Relaxed structures: Pnma Co2Si(001) on P-6m2 TaN(10-10)

4 cells of Co2Si(001) on 8 of TaN(10-10), with [1-10] along [1-210]; the film is strained by −0.7% and −3.1% in the plane and +1.6% along its normal. The learned potential PET-MAD placed the film on the substrate, for up to three pairs of terminations. DFT then relaxed up to 6 Å on each side of the interface, with the rest of the substrate held and the rest of the film rigid, and the same atoms of each slab alone.

The interface (64 Co, 40 N, 32 Si and 40 Ta atoms), relaxed in r2SCAN+rVV10:
176
Lattice="0 5.861 0 -11.5231 -2.9305 0 0 0 40.32" pbc="T T F"
Ta -8.642 0.002 7.432
Ta -5.761 0.002 7.432
Ta -2.88 0.002 7.432
Ta 0.001 0.002 7.432
Ta -8.642 2.932 7.432
Ta -5.761 2.932 7.432
Ta -2.88 2.932 7.432
Ta 0.001 2.932 7.432
N -10.084 -1.464 8.267
N -7.203 -1.464 8.267
N -10.084 1.467 8.267
N -7.203 1.467 8.267
N -4.322 1.467 8.267
N -1.442 1.467 8.267
N -4.322 4.397 8.267
N -1.442 4.397 8.267
Ta -11.521 -1.465 9.95
Ta -8.64 -1.465 9.95
Ta -5.76 -1.465 9.95
Ta -11.521 1.465 9.95
Ta -8.64 1.465 9.95
Ta -5.76 1.466 9.95
Ta -2.879 1.465 9.95
Ta -2.879 4.396 9.95
N -10.085 -0.001 10.801
N -7.205 -0.001 10.801
N -4.324 -0.001 10.801
N -1.443 -0.001 10.801
N -10.085 2.929 10.801
N -7.205 2.929 10.801
N -4.324 2.929 10.801
N -1.443 2.929 10.801
Ta -8.642 0 12.484
Ta -5.762 0 12.484
Ta -2.881 0 12.484
Ta 0 0 12.484
Ta -8.642 2.93 12.484
Ta -5.762 2.93 12.484
Ta -2.881 2.93 12.484
Ta 0 2.93 12.484
N -10.083 -1.465 13.33
N -7.202 -1.465 13.33
N -10.083 1.465 13.33
N -7.202 1.465 13.33
N -4.321 1.465 13.33
N -1.44 1.465 13.33
N -4.321 4.396 13.33
N -1.44 4.396 13.33
Ta -8.649 -1.466 15.041
Ta -8.643 1.46 15.038
Ta -5.769 1.462 15.023
Ta -2.887 1.469 15.019
Ta -0.003 1.469 15.021
Ta -5.766 4.386 15.025
Ta -2.886 4.396 15.017
Ta -0.006 4.407 15.021
N -10.075 0.009 15.876
N -7.218 -0.02 15.887
N -4.325 -0.004 15.853
N -1.44 0.016 15.872
N -10.098 2.932 15.878
N -7.202 2.93 15.893
N -4.331 2.926 15.87
N -1.458 2.931 15.863
Ta -0.02 2.963 17.538
Ta -8.662 -0.017 17.621
Ta -5.757 -0.021 17.554
Ta -2.896 0.008 17.564
Ta -0.01 0.024 17.578
Ta -8.649 2.913 17.598
Ta -5.766 2.905 17.6
Ta -2.89 2.946 17.575
N -7.137 1.435 18.245
N -4.406 1.436 18.241
N -4.242 4.409 18.243
N -1.519 4.402 18.226
N -10.156 -1.439 18.277
N -10.086 1.482 18.285
N -7.268 -1.494 18.446
N -1.383 1.484 18.363
Co -11.411 -0.887 19.818
Co -5.734 1.199 19.763
Co -2.818 4.526 19.763
Co -8.423 3.453 20.048
Si -9.916 1.51 20.108
Si -6.904 -0.687 20.212
Si -1.504 0.61 20.216
Si -4.183 2.863 20.388
Co -0.545 4.497 20.948
Co -9.27 -0.479 20.962
Co -3.506 0.85 21.099
Co -6.32 3.115 21.122
Co -7.774 1.257 21.334
Co -10.568 -2.501 21.402
Co -4.88 -0.971 21.395
Co -1.995 2.645 21.363
Si -11.398 -0.493 22.141
Si -5.664 1.01 22.174
Si -2.742 4.64 22.156
Si -8.545 3.152 22.337
Co -7.155 -0.895 22.524
Co -1.368 0.542 22.532
Co -10.028 1.263 22.543
Co -4.251 2.762 22.615
Co -9.597 -1.068 23.433
Co -3.825 0.373 23.45
Co -0.939 4.034 23.413
Co -6.692 2.585 23.463
Si -8.204 0.686 23.726
Si -2.414 2.135 23.735
Si -11.077 2.865 23.73
Si -5.325 4.362 23.744
Co -6.089 0.452 24.532
Co -0.311 1.905 24.526
Co -3.191 4.103 24.54
Co -8.968 2.639 24.561
Co -7.525 -1.385 24.962
Co -1.757 0.074 24.957
Co -10.405 0.806 24.962
Co -4.638 2.273 24.984
Si -9.643 -1.163 25.767
Si -3.882 0.302 25.767
Si -6.763 2.5 25.767
Si -1.001 3.965 25.767
Co -8.152 0.745 26.071
Co -2.39 2.211 26.071
Co -11.032 2.943 26.071
Co -5.271 4.408 26.071
Co -11.464 -0.557 26.978
Co -5.703 0.909 26.978
Co -8.584 3.106 26.978
Co -2.822 4.572 26.978
Si -7.09 -0.845 27.285
Si -1.329 0.62 27.285
Si -9.971 1.353 27.285
Si -4.21 2.818 27.285
Co -9.201 -0.607 28.066
Co -3.439 0.858 28.066
Co -6.32 3.056 28.066
Co -0.559 4.521 28.066
Co -10.642 -2.436 28.479
Co -4.88 -0.971 28.479
Co -7.761 1.227 28.479
Co -1.999 2.692 28.479
Si -11.426 -0.495 29.303
Si -5.665 0.97 29.303
Si -8.545 3.168 29.303
Si -2.784 4.633 29.303
Co -7.154 -0.932 29.605
Co -1.393 0.533 29.605
Co -10.035 1.266 29.605
Co -4.273 2.731 29.605
Co -9.59 -1.084 30.455
Co -3.829 0.381 30.455
Co -6.71 2.579 30.455
Co -0.948 4.045 30.455
Si -8.175 0.707 30.732
Si -2.413 2.172 30.732
Si -11.056 2.905 30.732
Si -5.294 4.37 30.732
Co -6.074 0.453 31.648
Co -0.312 1.918 31.648
Co -8.954 2.651 31.648
Co -3.193 4.116 31.648
Co -7.531 -1.396 31.992
Co -1.77 0.07 31.992
Co -10.412 0.802 31.992
Co -4.65 2.268 31.992
Si -9.71 -1.242 32.791
Si -3.949 0.223 32.791
Si -6.829 2.421 32.791
Si -1.068 3.886 32.791
Co -8.24 0.635 32.944
Co -2.478 2.1 32.944
Co -11.12 2.833 32.944
Co -5.359 4.298 32.944

The strained slab of Pnma Co2Si(001) alone (64 Co and 32 Si atoms), relaxed in r2SCAN+rVV10:
96
Lattice="0 5.861 0 -11.5231 -2.9305 0 0 0 25.92" pbc="T T F"
Co -11.466 -0.499 6.48
Co -5.704 0.967 6.48
Co -8.585 3.164 6.48
Co -2.823 4.63 6.48
Si -7.119 -0.82 6.643
Si -1.357 0.645 6.643
Si -9.999 1.377 6.643
Si -4.238 2.843 6.643
Co -9.268 -0.634 7.47
Co -3.506 0.831 7.47
Co -6.387 3.029 7.47
Co -0.625 4.494 7.47
Co -10.733 -2.493 7.771
Co -4.972 -1.027 7.771
Co -7.852 1.171 7.771
Co -2.091 2.636 7.771
Si -11.49 -0.523 8.698
Si -5.729 0.943 8.698
Si -8.609 3.14 8.698
Si -2.848 4.606 8.698
Co -7.2 -0.936 8.994
Co -1.438 0.529 8.994
Co -10.081 1.262 8.994
Co -4.319 2.727 8.994
Co -9.632 -1.085 9.873
Co -3.871 0.38 9.873
Co -6.752 2.578 9.873
Co -0.99 4.043 9.873
Si -8.24 0.678 10.152
Si -2.478 2.143 10.152
Si -11.121 2.875 10.152
Si -5.359 4.341 10.152
Co -6.132 0.432 10.986
Co -0.371 1.897 10.986
Co -9.013 2.63 10.986
Co -3.251 4.095 10.986
Co -7.573 -1.395 11.403
Co -1.811 0.07 11.403
Co -10.454 0.803 11.403
Co -4.692 2.268 11.403
Si -9.697 -1.173 12.203
Si -3.935 0.292 12.203
Si -6.816 2.49 12.203
Si -1.055 3.955 12.203
Co -8.205 0.735 12.507
Co -2.444 2.201 12.507
Co -11.086 2.933 12.507
Co -5.324 4.398 12.507
Co -11.518 -0.567 13.413
Co -5.756 0.899 13.413
Co -8.637 3.096 13.413
Co -2.876 4.562 13.413
Si -7.144 -0.855 13.72
Si -1.382 0.61 13.72
Si -10.024 1.343 13.72
Si -4.263 2.808 13.72
Co -9.254 -0.617 14.501
Co -3.493 0.848 14.501
Co -6.374 3.046 14.501
Co -0.612 4.511 14.501
Co -10.695 -2.446 14.914
Co -4.934 -0.981 14.914
Co -7.814 1.217 14.914
Co -2.053 2.683 14.914
Si -11.48 -0.505 15.738
Si -5.718 0.96 15.738
Si -8.599 3.158 15.738
Si -2.837 4.623 15.738
Co -7.207 -0.942 16.04
Co -1.446 0.523 16.04
Co -10.088 1.256 16.04
Co -4.327 2.721 16.04
Co -9.644 -1.094 16.89
Co -3.882 0.371 16.89
Co -6.763 2.569 16.89
Co -1.001 4.035 16.89
Si -8.228 0.697 17.167
Si -2.467 2.162 17.167
Si -11.109 2.895 17.167
Si -5.348 4.36 17.167
Co -6.127 0.443 18.083
Co -0.366 1.908 18.083
Co -9.008 2.641 18.083
Co -3.247 4.106 18.083
Co -7.585 -1.406 18.427
Co -1.823 0.06 18.427
Co -10.466 0.792 18.427
Co -4.704 2.257 18.427
Si -9.764 -1.252 19.226
Si -4.002 0.213 19.226
Si -6.883 2.411 19.226
Si -1.121 3.876 19.226
Co -8.293 0.625 19.379
Co -2.531 2.09 19.379
Co -11.174 2.823 19.379
Co -5.412 4.288 19.379
